Relaxed surfaces of CsZn4Ga5Se9Te3 (P1)

Miller indices refer to the conventional cell with roughly a = 8.8 Å, b = 8.9 Å, c = 8.9 Å, alpha = 107.2°, beta = 107.2°, gamma = 107.5°. A slab's termination, or an adsorbate's site, needn't be the most stable one. Unless it was free, the lattice is the bulk crystal's, which may come from another functional.

A (010) slab (2 Cs, 10 Ga, 18 Se, 6 Te and 8 Zn atoms), relaxed in r2SCAN+rVV10 with the first 20 atoms held:
44
Lattice="8.905 0 0 -2.6877 8.492 0 0 0 31.804" pbc="T T F"
Zn 6.112 1.028 12.505
Te 1.815 5.322 13.052
Ga 6.239 6.831 13.083
Se 4.423 2.379 13.614
Ga -0.045 3.596 13.578
Se 4.366 7.91 14.125
Zn 2.578 0.861 14.186
Te 6.921 4.963 14.791
Se 0.89 2.241 15.306
Se 0.939 7.753 15.851
Zn 8.002 0.74 15.953
Cs 3.452 4.938 16.49
Ga -0.859 6.392 16.716
Se 6.117 2.011 16.927
Se 6.093 7.518 17.595
Ga 4.496 0.479 17.79
Se -0.02 4.698 18.174
Te 2.507 1.941 18.647
Zn 6.974 3.267 18.841
Se 2.61 7.28 19.316
Se 6.476 2.802 8.244
Cs 0.162 0.144 8.947
Se -0.042 5.668 9.19
Ga 4.807 1.786 9.507
Se 2.719 2.768 9.802
Ga 7.303 4.168 10.063
Se 2.709 8.241 10.507
Te 5.24 5.54 11.002
Zn 0.724 6.816 11.121
Se 8.009 2.446 11.682
Ga 3.484 3.722 11.852
Se -0.96 8.237 12.236
Ga 0.769 0.177 19.506
Se 5.047 4.48 19.829
Zn 0.657 5.93 20.099
Te 7.992 1.747 20.746
Ga 3.46 2.943 20.873
Ga 5.992 0.179 21.232
Zn 5.888 6.09 21.306
Se -0.983 7.288 21.267
Se 1.477 4.175 21.783
Zn 2.917 5.693 22.565
Te 4.286 1.393 22.72
Se 4.492 7.239 22.956

A (1-10) slab (2 Cs, 10 Ga, 18 Se, 6 Te and 8 Zn atoms), relaxed in r2SCAN+rVV10 with the first 17 atoms held:
44
Lattice="8.9071 0 0 3.6 9.0404 0 0 0 30.2838" pbc="T T F"
Ga 10.627 5.48 12.74
Se 9.728 3.202 12.756
Zn 2.663 1.517 13.201
Se 5.464 8.254 13.278
Cs 6.286 4.565 13.727
Te 7.147 0.884 14.328
Se 2.691 5.815 14.899
Zn 3.63 8.072 14.897
Se 3.554 2.21 15.384
Ga 5.121 0.497 15.916
Se 7.949 7.251 15.934
Se 8.844 3.499 16.48
Zn 9.818 5.741 16.615
Zn 1.755 1.908 16.992
Se 4.418 8.703 17.161
Te 5.263 4.885 17.438
Ga 6.286 7.314 17.691
Se 9.758 6.735 8.111
Se 1.647 2.789 8.749
Ga 10.936 5.108 9.109
Se 6.209 8.02 9.275
Zn 8.049 6.388 9.815
Zn 3.13 1.215 9.859
Se 7.01 4.243 10.039
Te 7.902 0.374 10.147
Ga 8.783 2.845 10.531
Te 3.749 5.419 11.038
Ga 4.581 7.944 11.058
Se 4.528 1.855 11.634
Ga 6.12 0.088 12.079
Se 8.786 6.926 12.184
Te 6.367 0.865 18.208
Ga 7.233 3.352 18.233
Se 10.751 6.36 18.795
Se 2.553 2.363 19.334
Ga 3.432 4.64 19.459
Zn 8.682 5.956 19.865
Ga 4.422 0.931 19.956
Se 7.017 7.71 19.968
Se 8.044 3.747 20.483
Cs 0.026 0.041 20.97
Zn 5.845 3.456 21.558
Te 4.15 5.306 21.809
Se 5.426 1.183 22.054

A (101) slab (3 Cs, 15 Ga, 27 Se, 9 Te and 12 Zn atoms), relaxed in r2SCAN+rVV10 with the first 25 atoms held:
66
Lattice="8.8977 0 0 -0.1067 14.3699 0 0 0 29.7361" pbc="T T F"
Se 5.163 8.756 12.484
Ga 2.665 3.433 12.721
Se 4.42 5.092 12.731
Te 3.42 0.97 13.16
Se 2.561 11.666 13.548
Ga 0.875 9.976 13.557
Zn 8.801 6.086 13.752
Se 1.774 7.741 13.793
Se 0.804 3.821 14.17
Cs -0.05 14.306 14.626
Zn 6.164 8.804 14.708
Ga 5.334 5.065 14.965
Se 7.925 10.609 14.977
Se 7.085 6.633 15.378
Te 6.418 2.701 15.544
Ga 4.399 1.032 15.626
Zn 3.565 11.537 15.767
Ga 2.725 7.834 16.008
Se 5.325 13.26 15.952
Se 4.489 9.382 16.411
Zn 1.68 3.777 16.452
Te 3.61 5.532 16.842
Se 2.54 1.55 17.015
Ga -0.064 10.597 17.252
Se 1.691 12.256 17.262
Se 7.051 12.35 8.165
Te 6.119 8.18 8.472
Ga 5.588 10.63 8.691
Se 5.246 4.499 8.89
Se 4.643 0.583 9.22
Ga 3.853 2.814 9.467
Se 3.428 10.996 9.619
Zn 2.897 13.299 9.78
Cs 2.731 7.123 10.159
Se 1.745 3.457 10.368
Ga 7.906 12.18 10.37
Zn 0.179 1.653 10.703
Se 0.79 13.79 10.728
Ga 6.934 8.213 10.981
Te 0.116 9.869 10.978
Zn 6.223 4.504 11.136
Se 8.043 6.105 11.351
Ga 5.495 0.618 11.565
Se 7.147 2.306 11.864
Zn 4.286 10.941 12.014
Te 6.279 12.695 12.342
Te 0.716 8.155 17.693
Se 8.776 4.495 17.979
Se 7.996 0.55 18.18
Ga 7.047 2.819 18.176
Zn 6.034 13.247 18.33
Se 6.904 10.973 18.599
Zn 3.72 1.658 19.252
Cs 6.069 7.037 19.432
Ga 2.709 12.083 19.549
Se 5.376 3.343 19.666
Zn 1.354 4.408 19.861
Se 4.358 13.794 19.934
Ga 0.478 0.537 20.077
Ga 1.655 8.22 20.289
Te 3.645 9.89 20.43
Zn 8.262 10.766 20.565
Se 2.651 6.114 20.731
Se 1.837 2.252 20.855
Te 0.821 12.766 21.381
Se 8.589 8.684 21.529

A (100) slab (2 Cs, 10 Ga, 18 Se, 6 Te and 8 Zn atoms), relaxed in r2SCAN+rVV10 with the first 20 atoms held:
44
Lattice="8.8977 0 0 2.6228 8.5122 0 0 0 31.8609" pbc="T T F"
Zn 1.68 2.193 12.471
Se 7.085 5.183 13.082
Ga 7.15 0.47 13.32
Te 3.61 3.471 13.736
Zn 6.164 7.376 13.671
Se 8.836 1.905 14.212
Ga 2.725 5.864 14.255
Se 5.302 0.249 14.859
Se 4.489 6.96 15.42
Te 9.588 5.222 15.839
Zn 0.943 0.614 16.022
Cs 6.225 3.566 16.53
Ga 8.833 7.541 16.778
Se 2.702 1.975 17.096
Se 7.966 0.427 17.67
Ga 1.669 3.961 17.96
Se 6.972 7.098 18.212
Te 3.689 5.418 18.779
Zn 3.449 0.725 19.064
Se 8.709 3.661 19.411
Te 3.46 1.499 8.085
Cs 2.67 8.31 9.051
Se 8.077 6.819 9.378
Ga 2.895 3.462 9.577
Se 4.479 5.147 9.905
Ga 4.379 0.224 10.196
Se 9.651 3.426 10.565
Te 6.355 1.758 11.154
Zn 8.74 5.655 11.334
Se 2.569 0.011 11.788
Ga 5.336 4.11 11.863
Se 10.649 6.949 12.375
Ga 2.654 7.73 19.523
Se 5.237 2.228 20.051
Zn 7.902 5.901 20.063
Se 1.765 0.307 20.757
Ga 4.201 4.284 21.095
Zn 1.064 2.587 21.252
Ga 6.615 1.013 21.482
Te 9.831 7.058 21.485
Se 6.042 5.787 21.854
Se 2.545 3.842 22.644
Zn 7.19 4.007 22.58
Se 8.071 1.997 23.083
